Relaxed structures from a DFT study of AlMe3 adsorbed on bare GaAs(110)

They can include metastable forms and reference structures, such as a clean host or a free molecule. Learned potentials proposed many of the starting structures, and made any amorphous part.

A slab (AlAs30C3Ga30H9), relaxed in r2SCAN+rVV10 with the first 24 atoms held:
73
Lattice="11.9803 0 0 0 11.2952 0 0 0 29" pbc="T T F"
As 1.997 1.584 5
As 5.99 1.583 5.001
As 9.984 1.584 5
As 1.997 7.231 5
As 5.99 7.231 5
As 9.984 7.231 5
Ga 0 0.397 5.671
Ga 3.993 0.396 5.671
Ga 7.987 0.396 5.671
Ga 0 6.044 5.671
Ga 3.993 6.044 5.671
Ga 7.987 6.044 5.671
Ga 1.996 2.787 7.159
Ga 5.99 2.787 7.159
Ga 9.984 2.787 7.159
As 0 4.211 7.239
As 3.993 4.21 7.239
As 7.987 4.21 7.239
Ga 1.997 8.434 7.158
Ga 5.99 8.434 7.159
Ga 9.984 8.434 7.158
As 0 9.858 7.238
As 3.994 9.858 7.238
As 7.987 9.858 7.238
Ga 3.98 -0.001 9.226
Ga 8.002 0.013 9.219
As 1.993 1.436 9.233
As 5.989 1.423 9.226
As 9.992 1.444 9.238
Ga 0.001 5.632 9.244
Ga 3.988 5.644 9.236
Ga 7.984 5.641 9.243
As 1.99 7.07 9.228
As 5.989 7.076 9.225
As 9.986 7.069 9.229
Ga 0.003 11.29 9.235
Ga 5.95 2.865 11.222
As 3.978 4.294 11.248
As 0.019 9.835 11.213
As 3.979 9.807 11.185
As 7.992 9.84 11.179
Ga 2.031 2.816 11.286
Ga 9.978 2.808 11.306
As 0.007 4.216 11.261
As 7.981 4.238 11.271
Ga 1.997 8.361 11.337
Ga 5.993 8.407 11.308
Ga 9.995 8.424 11.296
Ga 3.873 0.292 12.766
Ga 8.101 0.32 12.773
Ga 11.971 0.364 12.774
Ga 0.018 6.062 12.838
Ga 7.963 6.106 12.842
Ga 4.004 5.827 13.2
As 5.975 1.403 13.266
As 1.973 1.571 13.455
As 10.005 1.584 13.481
As 2.007 7.228 13.504
As 5.977 7.302 13.453
As 9.992 7.256 13.466
H 5.377 4.229 14.091
H 3.693 3.631 14.6
C 4.449 4.415 14.643
H 8.004 3.999 14.713
Al 5.846 2.769 15.396
H 4.579 4.906 15.606
C 7.545 3.707 15.666
H 8.29 3.094 16.18
H 7.409 4.619 16.257
H 3.878 1.446 16.389
C 4.849 1.791 16.753
H 5.404 0.91 17.088
H 4.665 2.41 17.636

A slab (AlAs30C3Ga30H9), relaxed in r2SCAN+rVV10 with the first 24 atoms held:
73
Lattice="11.9803 0 0 0 11.2952 0 0 0 29" pbc="T T F"
As 1.997 1.584 5
As 5.99 1.583 5.001
As 9.984 1.584 5
As 1.997 7.231 5
As 5.99 7.231 5
As 9.984 7.231 5
Ga 0 0.397 5.671
Ga 3.993 0.396 5.671
Ga 7.987 0.396 5.671
Ga 0 6.044 5.671
Ga 3.993 6.044 5.671
Ga 7.987 6.044 5.671
Ga 1.996 2.787 7.159
Ga 5.99 2.787 7.159
Ga 9.984 2.787 7.159
As 0 4.211 7.239
As 3.993 4.21 7.239
As 7.987 4.21 7.239
Ga 1.997 8.434 7.158
Ga 5.99 8.434 7.159
Ga 9.984 8.434 7.158
As 0 9.858 7.238
As 3.994 9.858 7.238
As 7.987 9.858 7.238
As 1.998 1.429 9.224
As 5.998 1.422 9.228
As 9.982 1.421 9.229
Ga 4.007 5.647 9.227
Ga 7.985 5.642 9.235
Ga 11.965 5.661 9.22
As 1.998 7.071 9.226
As 5.994 7.084 9.233
As 9.975 7.092 9.238
Ga 0.004 11.289 9.243
Ga 3.999 11.291 9.235
Ga 7.987 11.279 9.243
As 4.008 4.159 11.184
As 7.968 4.187 11.214
As 11.975 4.192 11.18
Ga 2.037 8.513 11.221
As 4.009 9.942 11.249
Ga 5.99 2.713 11.337
Ga 1.993 2.76 11.307
Ga 9.972 2.776 11.296
Ga 5.956 8.464 11.285
Ga 9.989 8.456 11.307
As 0.006 9.885 11.271
As 7.981 9.864 11.26
Ga 7.969 0.415 12.838
Ga 0.024 0.457 12.843
Ga 4.116 5.939 12.765
Ga 7.998 6.012 12.773
Ga 11.867 5.967 12.773
Ga 3.982 0.181 13.2
As 2.013 7.05 13.263
As 5.98 1.58 13.505
As 9.975 1.608 13.467
As 2.009 1.655 13.453
As 6.015 7.219 13.453
As 9.963 7.232 13.481
H 2.604 9.881 14.096
H 4.291 9.28 14.593
C 3.536 10.064 14.643
H 0.002 9.668 14.738
Al 2.151 8.409 15.396
H 3.413 10.552 15.608
C 0.451 9.337 15.684
H 11.679 8.706 16.165
H 0.581 10.225 16.311
H 4.142 7.106 16.362
C 3.168 7.431 16.738
H 2.631 6.537 17.067
H 3.35 8.044 17.626

A slab (AlAs30C3Ga30H9), relaxed in r2SCAN+rVV10 with the first 24 atoms held:
73
Lattice="11.9803 0 0 0 11.2952 0 0 0 29" pbc="T T F"
As 1.997 1.584 5
As 5.99 1.583 5.001
As 9.984 1.584 5
As 1.997 7.231 5
As 5.99 7.231 5
As 9.984 7.231 5
Ga 0 0.397 5.671
Ga 3.993 0.396 5.671
Ga 7.987 0.396 5.671
Ga 0 6.044 5.671
Ga 3.993 6.044 5.671
Ga 7.987 6.044 5.671
Ga 1.996 2.787 7.159
Ga 5.99 2.787 7.159
Ga 9.984 2.787 7.159
As 0 4.211 7.239
As 3.993 4.21 7.239
As 7.987 4.21 7.239
Ga 1.997 8.434 7.158
Ga 5.99 8.434 7.159
Ga 9.984 8.434 7.158
As 0 9.858 7.238
As 3.994 9.858 7.238
As 7.987 9.858 7.238
Ga 3.977 0.013 9.219
Ga 8 -0.001 9.226
As 1.988 1.444 9.238
As 5.991 1.423 9.226
As 9.988 1.436 9.233
Ga -0.001 5.632 9.244
Ga 3.997 5.641 9.243
Ga 7.992 5.644 9.236
As 1.994 7.069 9.229
As 5.991 7.076 9.225
As 9.991 7.07 9.228
Ga 11.977 11.29 9.235
Ga 6.03 2.865 11.221
As 8.001 4.294 11.248
As 3.987 9.841 11.179
As 8.001 9.806 11.184
As 11.96 9.835 11.213
Ga 2.001 2.808 11.307
Ga 9.948 2.816 11.286
As 3.998 4.238 11.272
As 11.973 4.216 11.261
Ga 1.984 8.425 11.296
Ga 5.986 8.408 11.307
Ga 9.983 8.36 11.338
Ga 3.878 0.32 12.773
Ga 8.108 0.292 12.764
Ga 0.01 0.364 12.773
Ga 4.016 6.108 12.839
Ga 11.961 6.062 12.838
Ga 7.973 5.827 13.2
As 6.006 1.402 13.263
As 1.975 1.585 13.481
As 10.007 1.572 13.453
As 9.971 7.227 13.505
As 1.987 7.256 13.466
As 6.001 7.303 13.453
H 6.59 4.239 14.098
H 8.276 3.628 14.589
C 7.524 4.414 14.643
H 3.98 4.001 14.749
Al 6.145 2.762 15.397
H 7.406 4.903 15.608
C 4.442 3.682 15.692
H 3.7 3.051 16.189
H 4.573 4.577 16.309
H 8.129 1.438 16.355
C 7.163 1.78 16.735
H 6.615 0.895 17.076
H 7.359 2.396 17.618

A slab (AlAs30C3Ga30H9), relaxed in r2SCAN+rVV10 with the first 24 atoms held:
73
Lattice="11.9803 0 0 0 11.2952 0 0 0 29" pbc="T T F"
As 1.997 1.584 5
As 5.99 1.583 5.001
As 9.984 1.584 5
As 1.997 7.231 5
As 5.99 7.231 5
As 9.984 7.231 5
Ga 0 0.397 5.671
Ga 3.993 0.396 5.671
Ga 7.987 0.396 5.671
Ga 0 6.044 5.671
Ga 3.993 6.044 5.671
Ga 7.987 6.044 5.671
Ga 1.996 2.787 7.159
Ga 5.99 2.787 7.159
Ga 9.984 2.787 7.159
As 0 4.211 7.239
As 3.993 4.21 7.239
As 7.987 4.21 7.239
Ga 1.997 8.434 7.158
Ga 5.99 8.434 7.159
Ga 9.984 8.434 7.158
As 0 9.858 7.238
As 3.994 9.858 7.238
As 7.987 9.858 7.238
As 1.99 1.422 9.228
As 5.989 1.429 9.225
As 9.986 1.421 9.229
Ga 0.003 5.643 9.235
Ga 3.98 5.646 9.227
Ga 8.003 5.66 9.22
As 1.993 7.084 9.232
As 5.989 7.071 9.226
As 9.992 7.092 9.238
Ga 0.001 11.279 9.243
Ga 3.989 11.291 9.236
Ga 7.984 11.289 9.243
As 0.02 4.187 11.213
As 3.979 4.159 11.185
As 7.993 4.192 11.18
Ga 5.95 8.512 11.222
As 3.979 9.942 11.249
Ga 1.997 2.713 11.337
Ga 5.994 2.759 11.309
Ga 9.996 2.777 11.296
Ga 2.032 8.464 11.285
Ga 9.979 8.455 11.306
As 0.007 9.864 11.26
As 7.981 9.885 11.271
Ga 0.019 0.414 12.837
Ga 7.965 0.459 12.839
Ga 3.873 5.94 12.766
Ga 8.102 5.967 12.774
Ga 11.972 6.012 12.773
Ga 4.006 0.181 13.201
As 5.975 7.05 13.265
As 2.008 1.58 13.504
As 9.993 1.608 13.466
As 5.98 1.655 13.454
As 1.973 7.219 13.453
As 10.006 7.232 13.481
H 5.385 9.882 14.101
H 3.697 9.278 14.592
C 4.451 10.063 14.645
H 8.002 9.642 14.78
Al 5.829 8.401 15.403
H 4.572 10.55 15.61
C 7.53 9.319 15.716
H 8.265 8.686 16.22
H 3.833 7.085 16.343
H 7.39 10.212 16.335
C 4.8 7.415 16.731
H 5.339 6.523 17.064
H 4.605 8.025 17.618
